Relaxed point defects in BeSnAsP (Cc)

Each is one defect in a periodic cell, named by the atoms that it adds and removes. Nearby atoms may have rearranged, and its site needn't be the most stable one. Unless it was free, the lattice is the bulk crystal's, which may come from another functional.

One P vacancy (As12Be12P11Sn12, charge +1), relaxed in r2SCAN:
47
Lattice="-3.8721 -7.7935 5.5333 3.8721 -7.7935 -5.5333 7.8281 -3.8967 5.5293" pbc="T T T"
Sn 5.92 -8.776 -2.71
Sn 2.2 -5.045 -2.543
P 4.12 -12.451 -1.393
As 3.701 -8.949 -1.389
Sn 3.831 -6.621 -0.19
Be 3.917 -10.769 -0.009
Sn 0.06 -10.704 0.016
Sn 7.927 -10.672 0.025
Sn 0.069 -2.903 0
As 1.795 -14.443 1.343
P 5.996 -6.943 1.262
P 6.107 -14.794 1.381
P 2.212 -10.864 1.354
P 10.017 -10.942 1.419
As 5.701 -10.506 1.361
As 1.741 -6.597 1.381
P 2.161 -3.09 1.422
Be 2.396 -12.648 2.47
Be 9.751 -12.653 2.738
Be 5.837 -8.663 2.677
Be 5.875 -16.47 2.767
Sn 5.996 -12.684 2.756
Sn 2.102 -8.777 2.756
Sn -1.858 -4.928 2.762
Sn 5.945 -4.917 2.755
Be 1.957 -4.805 2.772
As -0.128 -8.987 4.105
As 7.654 -8.965 4.11
P 4.185 -8.559 4.136
As 7.65 -16.777 4.155
P 4.18 -16.376 4.156
As 3.797 -12.89 4.176
P 8.069 -12.492 4.169
As 3.762 -5.059 4.153
Be 7.795 -18.599 5.513
Be 3.928 -14.726 5.55
Be 7.781 -10.779 5.517
Sn 4.037 -10.665 5.518
Be 3.928 -6.881 5.51
Sn 0.154 -6.78 5.511
Be -0.01 -10.396 5.81
P 6.107 -10.947 6.926
As 1.866 -10.507 6.935
As 5.702 -6.649 6.903
As 5.755 -14.537 7.037
Be 5.864 -12.645 8.287
P 4.176 -12.492 9.68

One P vacancy (As12Be12P11Sn12, charge -1), loosely relaxed in r2SCAN:
47
Lattice="-3.8721 -7.7935 5.5333 3.8721 -7.7935 -5.5333 7.8281 -3.8967 5.5293" pbc="T T T"
Be 1.952 -8.68 -2.785
Sn 5.866 -8.802 -2.695
Sn 2.326 -4.859 -2.614
P 4.111 -12.469 -1.387
As 3.696 -8.849 -1.309
Sn 4.095 -6.405 -0.142
Be 3.903 -10.754 -0.035
Sn 0.025 -10.671 0.012
Sn 7.913 -10.694 0.031
Be 0.008 -6.876 -0.01
Sn 0.07 -2.945 -0.033
As 1.768 -14.459 1.343
P 2.191 -10.86 1.337
As 1.826 -6.619 1.333
P 6.077 -14.822 1.382
P 9.988 -10.88 1.4
As 5.68 -10.527 1.373
P 6.093 -7.081 1.423
P 2.146 -3.114 1.427
Be 2.296 -12.63 2.47
Sn 2.103 -8.761 2.74
Be 1.934 -4.858 2.75
Be 5.847 -16.5 2.777
Sn 5.957 -12.705 2.764
Be 5.902 -8.735 2.784
Sn 5.967 -4.997 2.78
Sn -1.863 -4.895 2.752
As 3.718 -12.886 4.147
P 8.062 -12.477 4.141
As -0.139 -9.045 4.095
As 7.73 -9.008 4.098
As 3.74 -5.076 4.141
As 7.645 -16.765 4.151
P 4.14 -16.388 4.154
P 4.183 -8.585 4.163
Be 7.766 -18.601 5.513
Be 3.891 -14.713 5.549
Sn 4.024 -10.692 5.529
Be 3.924 -6.887 5.523
Sn 0.114 -6.823 5.5
Be -0.01 -10.503 5.783
As 5.658 -14.432 6.896
P 6.131 -10.915 6.917
As 5.718 -6.597 6.909
As 1.855 -10.559 6.964
Be 5.855 -12.635 8.248
P 4.192 -12.493 9.691

One As vacancy (As11Be12P12Sn12, charge -1), loosely relaxed in r2SCAN:
47
Lattice="-3.8721 -7.7935 5.5333 3.8721 -7.7935 -5.5333 7.8281 -3.8967 5.5293" pbc="T T T"
Sn 5.863 -8.487 -2.993
Sn 2.05 -4.902 -2.781
Be 1.963 -8.746 -2.748
P 4.217 -12.481 -1.388
As 3.757 -9.029 -1.394
Sn 7.882 -10.655 -0.059
Be 3.933 -10.807 -0.04
Sn 0.105 -10.708 0.027
Be 0.029 -6.911 -0.013
Sn 3.992 -6.863 -0.023
Sn 0.153 -2.935 0.054
Sn 3.716 -14.47 0.245
P 6.093 -14.832 1.337
P 2.228 -10.928 1.388
P 10.002 -10.93 1.395
As 5.709 -10.531 1.374
P 6.115 -7.03 1.367
As 1.811 -6.604 1.38
P 2.252 -3.068 1.423
Be 5.872 -16.481 2.742
Sn 6.004 -12.745 2.72
Be 5.881 -8.719 2.744
Sn 5.964 -4.925 2.747
Be 1.993 -4.776 2.739
Sn 2.023 -8.783 2.808
Be -1.878 -8.711 2.782
Sn -1.741 -4.905 2.791
Be 2.005 -12.322 2.974
As 7.708 -16.77 4.127
P 4.134 -16.374 4.087
As 3.805 -12.883 4.144
As 7.68 -8.989 4.136
P 4.178 -8.594 4.134
As 3.779 -5.089 4.141
P 0.258 -12.492 4.172
P 8.077 -12.508 4.152
As -0.131 -8.91 4.222
Be 7.55 -18.627 5.33
Be 3.944 -14.731 5.496
Be 0.014 -10.766 5.522
Sn 4.059 -10.682 5.546
Be 3.933 -6.91 5.525
As 5.721 -14.408 6.907
P 6.165 -10.916 6.929
As 1.839 -10.52 6.902
As 5.731 -6.641 6.899
P 4.212 -12.525 9.684

One Be vacancy (As12Be11P12Sn12, charge -2), relaxed in r2SCAN:
47
Lattice="-3.8721 -7.7935 5.5333 3.8721 -7.7935 -5.5333 7.8281 -3.8967 5.5293" pbc="T T T"
Sn 5.965 -8.742 -2.783
Sn 2.004 -4.937 -2.759
P 4.133 -12.483 -1.386
As 3.74 -8.974 -1.406
Sn 0.089 -10.723 -0.052
Be 3.897 -10.789 -0.022
Sn 7.965 -10.692 0.047
Sn 3.996 -6.795 -0.011
Sn 0.107 -2.826 -0.038
As 1.679 -14.428 1.296
P 6.123 -14.802 1.38
P 2.192 -10.904 1.379
P 10.062 -10.893 1.4
As 5.698 -10.523 1.36
P 6.096 -7.023 1.368
As 1.799 -6.612 1.382
P 2.197 -3.092 1.39
Be 1.959 -12.638 2.719
Be 5.862 -8.712 2.746
Be 5.927 -16.483 2.776
Sn 5.975 -12.698 2.765
Be 9.739 -12.56 2.751
Sn 2.05 -8.806 2.769
Sn -1.88 -4.877 2.788
Sn 6.023 -4.922 2.778
Be 1.97 -4.787 2.76
As 3.757 -12.872 4.132
P 0.259 -12.476 4.147
P 4.163 -8.586 4.146
As 3.785 -5.058 4.134
As 7.687 -16.845 4.209
P 4.194 -16.393 4.159
P 8.061 -12.46 4.17
As -0.143 -8.952 4.153
As 7.64 -8.946 4.17
Be 3.944 -14.7 5.518
Be 0.029 -10.782 5.523
Be 7.815 -10.768 5.528
Sn 4.031 -10.694 5.542
Be 3.944 -6.879 5.512
Sn 0.085 -6.771 5.595
As 5.741 -14.432 6.905
P 6.132 -10.899 6.933
As 1.831 -10.52 6.918
As 5.739 -6.597 6.9
Be 5.868 -12.629 8.276
P 4.21 -12.433 9.672

One Be vacancy (As12Be11P12Sn12, charge -1, atomic moments summing to 0.6 μB), loosely relaxed in r2SCAN:
47
Lattice="-3.8721 -7.7935 5.5333 3.8721 -7.7935 -5.5333 7.8281 -3.8967 5.5293" pbc="T T T"
Sn 5.959 -8.739 -2.773
Sn 2.012 -4.943 -2.754
P 4.146 -12.484 -1.375
As 3.74 -8.97 -1.4
Be 3.902 -10.787 -0.021
Sn 0.094 -10.735 0.002
Be 0.007 -6.874 0.002
Sn 3.997 -6.793 -0.012
Sn 0.1 -2.809 0.011
Sn 7.954 -10.687 0.064
As 1.689 -14.441 1.287
P 6.13 -14.81 1.395
P 2.204 -10.915 1.385
P 10.066 -10.891 1.388
As 5.694 -10.52 1.37
P 6.096 -7.025 1.376
As 1.804 -6.61 1.383
P 2.205 -3.084 1.395
Be 1.958 -12.643 2.728
Be -1.9 -8.694 2.732
Be 5.875 -16.51 2.754
Sn 5.964 -12.699 2.767
Be 9.742 -12.553 2.765
Sn 2.058 -8.806 2.768
Be 5.862 -8.711 2.755
Sn -1.836 -4.883 2.771
Sn 5.966 -4.91 2.756
Be 1.969 -4.788 2.759
As 7.681 -16.856 4.145
As 3.753 -12.881 4.136
P 0.262 -12.477 4.144
P 4.165 -8.583 4.148
P 4.186 -16.393 4.17
P 8.055 -12.477 4.168
As -0.128 -8.948 4.154
As 7.65 -8.932 4.167
As 3.77 -5.054 4.154
Be 3.936 -14.694 5.525
Be 0.02 -10.783 5.512
Sn 4.028 -10.695 5.528
Be 3.937 -6.886 5.516
Sn 0.092 -6.774 5.602
As 5.723 -14.432 6.921
P 6.144 -10.887 6.906
As 1.817 -10.521 6.895
As 5.718 -6.584 6.912
P 4.218 -12.45 9.595

One Sn vacancy (As12Be12P12Sn11, charge -4), loosely relaxed in r2SCAN:
47
Lattice="-3.8721 -7.7935 5.5333 3.8721 -7.7935 -5.5333 7.8281 -3.8967 5.5293" pbc="T T T"
Sn 5.948 -8.808 -2.755
P 4.126 -12.479 -1.391
As 3.742 -8.936 -1.377
Sn 4.021 -6.644 -0.093
Sn 0.09 -3.024 -0.118
Be 3.902 -10.771 -0.013
Sn -0.049 -10.66 0.118
Sn 8.044 -10.672 0.117
As 1.795 -6.601 1.322
P 6.113 -14.791 1.393
As 1.784 -14.406 1.385
P 2.186 -10.893 1.373
As 5.722 -10.509 1.361
P 6.083 -7.024 1.391
P 2.195 -3.105 1.358
P 10.059 -10.829 1.486
Be 9.79 -12.563 2.7
Sn 2.058 -8.775 2.747
Be 1.962 -4.803 2.727
Be 5.886 -16.488 2.787
Sn 5.993 -12.671 2.797
Be 1.916 -12.556 2.793
Be 5.916 -8.714 2.807
Sn -1.869 -4.903 2.75
Sn 5.968 -4.926 2.774
As 7.838 -8.987 3.953
As 3.744 -12.863 4.122
P 0.178 -12.432 4.056
As -0.161 -8.971 4.119
P 4.169 -8.574 4.144
As 3.747 -5.03 4.148
As 7.669 -16.755 4.19
P 4.179 -16.369 4.182
P 8.107 -12.491 4.152
Be 7.804 -10.712 5.425
Be 0.061 -10.842 5.48
Sn 4.026 -10.688 5.527
Be 3.946 -6.871 5.518
Sn 0.117 -6.8 5.537
Be 7.758 -18.643 5.551
Be 3.989 -14.641 5.589
P 6.134 -10.922 6.907
As 1.827 -10.502 6.932
As 5.76 -6.601 6.905
As 5.683 -14.603 7.093
Be 5.839 -12.662 8.202
P 4.207 -12.5 9.677

One Sn vacancy (As12Be12P12Sn11, charge -2, atomic moments summing to 1 μB), relaxed in r2SCAN:
47
Lattice="-3.8721 -7.7935 5.5333 3.8721 -7.7935 -5.5333 7.8281 -3.8967 5.5293" pbc="T T T"
Sn 5.93 -8.805 -2.771
Be 1.95 -8.691 -2.741
P 4.141 -12.473 -1.386
As 3.746 -8.934 -1.361
Sn 4.004 -6.632 -0.107
Sn 0.156 -2.986 -0.099
Be 3.89 -10.774 -0.014
Sn 0.018 -10.701 0.11
Sn 7.934 -10.683 0.05
As 1.813 -6.597 1.337
P 6.12 -14.794 1.393
As 1.8 -14.391 1.401
P 2.202 -10.902 1.397
P 9.989 -10.945 1.408
As 5.688 -10.52 1.373
P 6.061 -7.013 1.373
P 2.229 -3.112 1.366
Sn 2.074 -8.774 2.747
Be 1.966 -4.8 2.732
Be 5.879 -16.488 2.775
Sn 5.978 -12.689 2.793
Be 1.916 -12.562 2.813
Be 5.883 -8.7 2.751
Sn -1.84 -4.901 2.763
Sn 5.972 -4.915 2.761
P 0.154 -12.424 4.03
As 7.762 -8.986 3.969
As 3.756 -12.876 4.148
As -0.126 -8.966 4.149
As 3.756 -5.059 4.137
As 7.666 -16.755 4.171
P 4.164 -16.38 4.161
P 8.082 -12.512 4.174
P 4.181 -8.579 4.153
Be 0.076 -10.844 5.477
Sn 4.027 -10.693 5.535
Be 7.858 -10.745 5.453
Be 3.953 -6.874 5.519
Sn 0.125 -6.786 5.545
Be 7.799 -18.585 5.563
Be 3.93 -14.69 5.558
P 6.155 -10.919 6.895
As 1.834 -10.503 6.928
As 5.787 -6.604 6.873
As 5.649 -14.466 7.015
Be 5.886 -12.609 8.298
P 4.197 -12.475 9.703

One Sn vacancy (As12Be12P12Sn11, charge -3, atomic moments summing to 0.5 μB), loosely relaxed in r2SCAN:
47
Lattice="-3.8721 -7.7935 5.5333 3.8721 -7.7935 -5.5333 7.8281 -3.8967 5.5293" pbc="T T T"
Sn 5.929 -8.807 -2.766
Be 1.961 -8.656 -2.785
P 4.127 -12.475 -1.391
As 3.741 -8.933 -1.367
Sn 4.008 -6.639 -0.096
Sn 0.097 -3.019 -0.106
Be 3.9 -10.772 -0.011
Sn 0.019 -10.679 0.082
Sn 7.989 -10.692 0.078
As 1.795 -6.593 1.326
P 6.113 -14.796 1.394
As 1.789 -14.397 1.393
P 2.199 -10.896 1.391
P 10.036 -10.875 1.423
As 5.709 -10.514 1.373
P 6.062 -7.029 1.395
P 2.198 -3.105 1.362
Sn 2.07 -8.765 2.747
Sn -1.857 -4.9 2.743
Be 1.958 -4.799 2.727
Be 5.877 -16.489 2.781
Sn 5.984 -12.682 2.791
Be 1.918 -12.562 2.807
Be 5.913 -8.717 2.815
Sn 5.968 -4.923 2.772
As 7.856 -8.974 3.939
As 3.756 -12.879 4.146
P 0.18 -12.423 4.052
As -0.132 -8.967 4.144
As 3.744 -5.051 4.137
As 7.67 -16.761 4.172
P 4.161 -16.386 4.168
P 8.092 -12.486 4.159
P 4.173 -8.577 4.155
Be 7.816 -10.716 5.434
Be 7.785 -18.616 5.547
Be 0.06 -10.841 5.489
Sn 4.018 -10.692 5.535
Be 3.946 -6.871 5.524
Sn 0.118 -6.787 5.546
Be 3.939 -14.693 5.569
P 6.139 -10.936 6.899
As 1.825 -10.506 6.935
As 5.763 -6.581 6.904
As 5.682 -14.516 7.016
Be 5.876 -12.64 8.285
P 4.199 -12.498 9.69

One Sn vacancy (As12Be12P12Sn11, charge -1, atomic moments summing to 1.5 μB), loosely relaxed in r2SCAN:
47
Lattice="-3.8721 -7.7935 5.5333 3.8721 -7.7935 -5.5333 7.8281 -3.8967 5.5293" pbc="T T T"
Sn 5.935 -8.799 -2.766
Be 1.93 -8.691 -2.742
P 4.132 -12.466 -1.393
As 3.734 -8.953 -1.382
Sn 0.137 -2.951 -0.079
Be 3.89 -10.775 -0.019
Sn 7.932 -10.672 0.041
Sn 3.981 -6.733 -0.037
Sn 0.001 -10.706 0.097
P 6.113 -14.792 1.387
As 1.794 -14.404 1.375
P 10 -10.962 1.393
P 2.194 -10.893 1.377
As 5.685 -10.513 1.366
P 6.084 -7.005 1.368
As 1.792 -6.603 1.362
P 2.208 -3.104 1.378
Be 1.948 -12.584 2.738
Be 5.897 -8.697 2.738
Be 1.965 -4.796 2.744
Be 5.865 -16.485 2.764
Sn 5.97 -12.685 2.772
Sn 2.076 -8.783 2.76
Sn -1.848 -4.898 2.757
Sn 5.969 -4.907 2.763
As 7.761 -8.976 4.009
As 3.757 -12.875 4.149
As -0.135 -8.947 4.137
As 3.756 -5.057 4.141
As 7.655 -16.761 4.156
P 4.164 -16.37 4.161
P 8.062 -12.517 4.168
P 0.321 -12.428 4.163
P 4.191 -8.576 4.15
Be 7.796 -18.59 5.542
Be 0.027 -10.774 5.508
Be 7.858 -10.763 5.46
Sn 4.035 -10.687 5.53
Be 3.944 -6.872 5.514
Sn 0.133 -6.776 5.532
Be 3.95 -14.687 5.556
P 6.154 -10.913 6.887
As 1.832 -10.511 6.909
As 5.766 -6.598 6.874
As 5.67 -14.492 7.043
Be 5.885 -12.61 8.286
P 4.199 -12.471 9.686

One interstitial P atom (As12Be12P13Sn12, charge +1), loosely relaxed in r2SCAN:
49
Lattice="-3.8721 -7.7935 5.5333 3.8721 -7.7935 -5.5333 7.8281 -3.8967 5.5293" pbc="T T T"
Sn 5.923 -8.744 -2.688
P 4.131 -12.539 -1.374
As 3.715 -8.914 -1.373
Be 3.946 -10.785 -0.079
Sn 4.017 -6.678 -0.063
Sn 7.879 -10.716 -0.002
Sn 0.139 -10.643 -0.012
Sn 0.146 -2.918 0.035
As 1.802 -6.48 1.247
As 1.858 -14.501 1.268
P 2.273 -10.873 1.287
P 10 -10.939 1.334
P 6.127 -14.849 1.422
As 5.686 -10.52 1.365
P 6.084 -6.988 1.37
P 2.109 -3.114 1.603
Be 2.124 -12.667 2.509
Sn 2.23 -8.689 2.533
Sn 9.733 -8.797 2.611
Be 9.768 -12.594 2.736
Be 5.83 -8.695 2.722
Sn 5.954 -12.7 2.757
Sn -1.838 -4.929 2.753
Be 1.952 -4.865 2.825
Be 5.919 -16.404 2.927
Sn 5.989 -5.033 2.938
P 0.312 -12.619 3.677
As -0.103 -8.779 3.668
As 3.727 -12.894 4.086
P 8.066 -12.457 4.116
As 7.629 -8.945 4.109
P 4.15 -8.561 4.143
As 7.717 -16.738 4.208
P 4.154 -16.373 4.205
As 3.731 -5.131 4.199
P 0.867 -10.701 4.489
Be 7.839 -18.6 5.5
Be 3.891 -14.668 5.495
Be 7.791 -10.77 5.465
Sn 3.854 -10.688 5.484
Sn 0.192 -6.88 5.499
Be 3.942 -6.917 5.564
Be 0.119 -10.761 6.359
As 5.697 -14.388 6.812
P 6.057 -10.881 6.819
As 5.753 -6.628 6.916
As 2.001 -10.537 7.363
Be 5.743 -12.579 8.132
P 4.253 -12.523 9.725

One interstitial P atom (As12Be12P13Sn12, charge +3), loosely relaxed in r2SCAN:
49
Lattice="-3.8721 -7.7935 5.5333 3.8721 -7.7935 -5.5333 7.8281 -3.8967 5.5293" pbc="T T T"
Sn 5.877 -8.794 -2.789
Be 1.952 -8.688 -2.752
Sn 2.063 -4.912 -2.764
As 3.728 -8.978 -1.373
P 4.287 -12.478 -1.307
Be 3.916 -10.783 0.005
Sn 7.898 -10.715 0.042
Sn 0.113 -10.633 0.029
Be 0.03 -6.883 -0.009
Sn 4.005 -6.782 -0.006
Sn 0.149 -2.942 -0.041
P 5.986 -14.679 1.385
As 1.752 -14.371 1.357
P 2.228 -10.905 1.378
P 10.013 -10.924 1.39
As 5.682 -10.473 1.385
P 6.104 -6.984 1.379
As 1.811 -6.595 1.366
P 2.233 -3.108 1.396
Be 1.957 -12.573 2.728
Sn 2.078 -8.78 2.722
Be 5.921 -8.663 2.743
Be 2.023 -4.818 2.746
Sn -1.607 -4.958 2.798
Sn 6.006 -4.919 2.801
Be 5.666 -16.506 2.85
Sn 5.99 -12.571 2.871
As 7.771 -16.757 4.148
As 3.734 -12.953 4.093
P 0.294 -12.476 4.149
As -0.138 -9.002 4.062
As 7.685 -9 4.121
P 4.187 -8.604 4.108
As 3.797 -5.067 4.147
P 4.069 -16.39 4.207
P 8.114 -12.458 4.166
Be -0.049 -10.77 5.442
Sn 4.073 -10.766 5.434
Be 4 -6.885 5.447
Sn 0.007 -6.848 5.439
Be 7.794 -18.701 5.526
Be 3.929 -14.687 5.54
As 5.722 -14.44 6.89
P 6.149 -10.94 6.9
As 1.8 -10.507 6.863
As 5.793 -6.65 6.969
P 3.589 -8.501 7.136
Be 5.899 -12.633 8.238
P 4.237 -12.512 9.668

One interstitial P atom (As12Be12P13Sn12, charge -1), loosely relaxed in r2SCAN:
49
Lattice="-3.8721 -7.7935 5.5333 3.8721 -7.7935 -5.5333 7.8281 -3.8967 5.5293" pbc="T T T"
Sn 2.018 -4.929 -2.866
Sn 5.9 -8.798 -2.759
Be 1.813 -8.753 -2.582
As 3.702 -9.027 -1.361
P 4.104 -12.551 -1.337
Sn 0.252 -2.933 -0.148
Be 3.846 -10.853 -0.013
Sn 0.053 -10.712 -0.002
Sn 7.873 -10.714 -0.012
Sn 3.944 -6.794 -0.029
Be -0.073 -14.887 0.124
P 6.067 -7.023 1.344
As 1.756 -14.457 1.356
P 2.155 -10.946 1.385
As 5.656 -10.558 1.35
As 1.763 -6.613 1.384
P 2.216 -3.108 1.372
P 9.922 -11.081 1.46
P 6.78 -14.86 1.7
P 8.929 -14.728 2.524
Be 1.892 -12.646 2.729
Be 5.838 -8.723 2.706
Sn 5.923 -4.904 2.721
Be 1.829 -4.773 2.693
Be 5.954 -16.563 2.829
Sn 5.993 -12.704 2.804
Sn 1.973 -8.827 2.754
Sn -1.924 -5.259 3.071
As 3.616 -5.011 3.99
P 4.17 -16.385 4.14
As 3.724 -12.89 4.095
P 0.215 -12.474 4.14
As 7.643 -9.012 4.082
P 4.128 -8.605 4.07
As -0.2 -8.926 4.157
P 7.98 -12.367 4.315
As 7.528 -16.974 4.399
Be 3.898 -6.84 5.279
Be 3.911 -14.688 5.496
Be 0.015 -10.772 5.481
Sn 3.999 -10.689 5.501
Be 7.787 -10.68 5.574
Sn 0.312 -6.839 5.757
As 5.824 -6.016 6.157
As 5.675 -14.382 6.904
P 6.101 -10.934 6.886
As 1.81 -10.491 6.881
Be 5.885 -12.595 8.234
P 4.196 -12.472 9.6

One interstitial P atom (As12Be12P13Sn12, charge -3), loosely relaxed in r2SCAN:
49
Lattice="-3.8721 -7.7935 5.5333 3.8721 -7.7935 -5.5333 7.8281 -3.8967 5.5293" pbc="T T T"
Be 1.981 -8.803 -2.79
Sn 5.951 -8.776 -2.75
As 3.743 -8.988 -1.382
P 4.228 -12.468 -1.332
Sn 0.116 -2.806 -0.098
Be 3.947 -10.798 0.009
Sn 0.08 -10.669 -0.017
Sn 7.92 -10.684 -0.004
Sn 4.001 -6.751 -0.026
P 6.133 -6.974 1.347
As 1.737 -6.569 1.286
P 2.211 -3.06 1.33
P 6.217 -14.801 1.442
As 1.813 -14.404 1.353
P 10.001 -11.052 1.412
P 2.205 -10.9 1.352
As 5.721 -10.491 1.396
Sn 9.834 -8.783 2.602
Be 1.955 -12.591 2.73
Sn 2.045 -8.755 2.673
Be 5.88 -8.65 2.723
Be 1.896 -4.749 2.67
Be 5.849 -16.487 2.779
Sn 5.957 -12.681 2.817
Sn 5.958 -4.884 2.77
Be -1.843 -8.495 2.875
Sn -1.859 -5.837 3.367
P 8.162 -12.535 4.04
P 4.115 -8.486 4.008
As 3.657 -4.997 4.037
As 3.701 -12.761 4.135
P 0.239 -12.476 4.092
As 7.665 -8.958 4.105
P 4.183 -16.306 4.188
As -0.065 -8.954 4.179
As 7.47 -16.757 4.295
Be 7.904 -10.855 5.355
Be 3.9 -6.787 5.399
Be 3.942 -14.555 5.499
Be 0.054 -10.808 5.491
Be 7.76 -18.58 5.561
Sn 4.081 -10.467 5.618
Sn 0.257 -6.769 5.603
P 6.23 -11.541 6.458
P 5.784 -8.815 6.679
As 5.712 -6.489 6.737
As 5.749 -14.18 6.93
As 1.783 -10.49 6.913
P 4.215 -12.352 9.611

One interstitial P atom (As12Be12P13Sn12, charge +2, atomic moments summing to 0.5 μB), loosely relaxed in r2SCAN:
49
Lattice="-3.8721 -7.7935 5.5333 3.8721 -7.7935 -5.5333 7.8281 -3.8967 5.5293" pbc="T T T"
Sn 5.894 -8.811 -2.786
Be 1.939 -8.699 -2.762
Sn 2.05 -4.925 -2.782
As 3.719 -8.992 -1.387
P 4.281 -12.491 -1.31
Be 3.913 -10.791 0.002
Sn 0.107 -10.653 0.027
Sn 7.889 -10.7 0.022
Be 0.033 -6.893 -0.017
Sn 4.013 -6.798 -0.011
Sn 0.172 -2.934 -0.044
P 5.989 -14.603 1.372
As 1.749 -14.395 1.364
P 2.223 -10.915 1.378
P 10 -10.935 1.376
As 5.681 -10.47 1.377
P 6.119 -7.024 1.366
As 1.813 -6.61 1.36
P 2.239 -3.123 1.388
Be 1.968 -12.587 2.74
Sn 2.083 -8.791 2.731
Be 5.905 -8.682 2.734
Be 2.014 -4.828 2.737
Be 5.682 -16.663 2.826
Sn -1.608 -4.97 2.794
Sn 5.99 -4.946 2.755
Sn 5.952 -12.557 2.877
P 0.277 -12.499 4.128
As -0.13 -9.036 4.082
As 7.676 -9.003 4.118
P 4.194 -8.585 4.097
As 3.792 -5.051 4.121
As 7.749 -16.769 4.166
P 4.1 -16.371 4.184
As 3.729 -12.868 4.159
P 8.1 -12.473 4.157
Sn 0.007 -6.866 5.449
Be 4.023 -6.854 5.381
Be 7.8 -18.716 5.531
Be 3.933 -14.668 5.52
Be -0.003 -10.821 5.468
Sn 4.026 -10.662 5.545
As 5.719 -14.438 6.891
P 6.163 -10.946 6.9
As 1.772 -10.578 6.881
As 5.805 -6.64 6.93
P 3.655 -8.183 7.291
Be 5.905 -12.635 8.248
P 4.221 -12.511 9.649

One interstitial As atom (As13Be12P12Sn12, charge +1), loosely relaxed in r2SCAN:
49
Lattice="-3.8721 -7.7935 5.5333 3.8721 -7.7935 -5.5333 7.8281 -3.8967 5.5293" pbc="T T T"
Sn 5.944 -8.767 -2.775
Sn 2.029 -4.877 -2.792
As 3.881 -11.588 -2.23
As 3.704 -8.926 -1.415
P 5.02 -12.596 -0.67
Sn 0.086 -10.664 -0.017
Sn 7.898 -10.651 0.008
Sn 4.002 -6.71 -0.013
Sn 0.078 -2.855 -0.042
Be 3.937 -10.663 0.098
As 1.766 -6.59 1.324
P 2.263 -3.035 1.279
P 6.126 -14.869 1.438
As 1.753 -14.39 1.36
P 2.2 -10.903 1.355
P 10.008 -10.902 1.378
P 6.107 -6.969 1.362
As 5.73 -10.426 1.463
Be 2.11 -4.767 2.568
Be 1.966 -12.585 2.714
Be 9.709 -12.604 2.702
Sn 2.075 -8.774 2.712
Sn 5.999 -4.862 2.729
Be 5.844 -16.523 2.778
Sn 5.952 -12.708 2.752
Be 5.875 -8.589 2.783
As -0.14 -8.994 4.045
P 4.165 -16.356 4.144
As 3.735 -12.88 4.094
P 8.054 -12.464 4.125
P 0.272 -12.434 4.101
As 7.658 -8.94 4.119
P 4.148 -8.55 4.115
As 3.757 -5.043 4.115
As 7.563 -16.784 4.195
Be 0.084 -10.748 5.443
Sn 3.995 -10.691 5.449
Be 7.823 -18.606 5.512
Be 3.919 -14.665 5.494
Be 7.809 -10.758 5.468
Be 3.838 -6.882 5.457
Sn 0.115 -6.968 5.616
P 6.099 -10.93 6.831
As 5.609 -6.543 6.763
As 5.707 -14.392 6.874
As 1.826 -10.48 6.875
Sn 5.662 -8.814 8.097
Be 5.882 -12.587 8.232
P 4.221 -12.445 9.647

One interstitial As atom (As13Be12P12Sn12, charge +3), loosely relaxed in r2SCAN:
49
Lattice="-3.8721 -7.7935 5.5333 3.8721 -7.7935 -5.5333 7.8281 -3.8967 5.5293" pbc="T T T"
As 3.603 -8.651 -3.838
Sn 6.238 -8.855 -2.696
Sn 2.055 -4.819 -2.671
P 4.187 -12.53 -1.385
As 3.915 -8.993 -1.304
Be 0.06 -14.687 -0.063
Sn 7.778 -10.758 -0.069
Sn 0.141 -3.024 -0.124
Be 3.867 -10.931 0.008
Be -0.01 -6.917 0.028
Sn 0.094 -10.744 0.064
Sn 4.018 -6.738 0.053
P 6.134 -14.815 1.405
As 1.881 -14.46 1.446
P 2.211 -10.946 1.406
P 9.879 -10.802 1.384
As 5.647 -10.498 1.375
P 6.129 -7.019 1.397
As 1.789 -6.659 1.367
P 2.218 -3.152 1.382
Be 5.843 -8.692 2.735
Be 1.969 -4.851 2.716
Sn 5.984 -4.893 2.736
Be 5.945 -16.525 2.755
Sn 5.885 -12.716 2.761
Be 1.977 -12.605 2.792
Be 9.433 -12.577 2.794
Sn 2.082 -8.826 2.77
Be -1.89 -8.687 2.762
Sn -1.786 -4.948 2.818
As 7.625 -9.104 4.084
As -0.119 -9.015 4.133
As 3.762 -5.113 4.071
As 7.71 -16.78 4.158
As 3.741 -12.888 4.181
P 0.303 -12.475 4.174
P 7.937 -12.52 4.236
P 4.181 -8.597 4.152
P 4.366 -16.385 4.264
Be 3.835 -6.89 5.438
Be 0.055 -10.793 5.528
Sn 4.027 -10.691 5.545
Sn 0.184 -6.854 5.503
Be 3.949 -14.687 5.56
As 5.714 -14.392 6.938
P 6.126 -10.905 6.927
As 1.833 -10.506 6.91
As 5.679 -6.664 6.87
P 4.213 -12.516 9.658
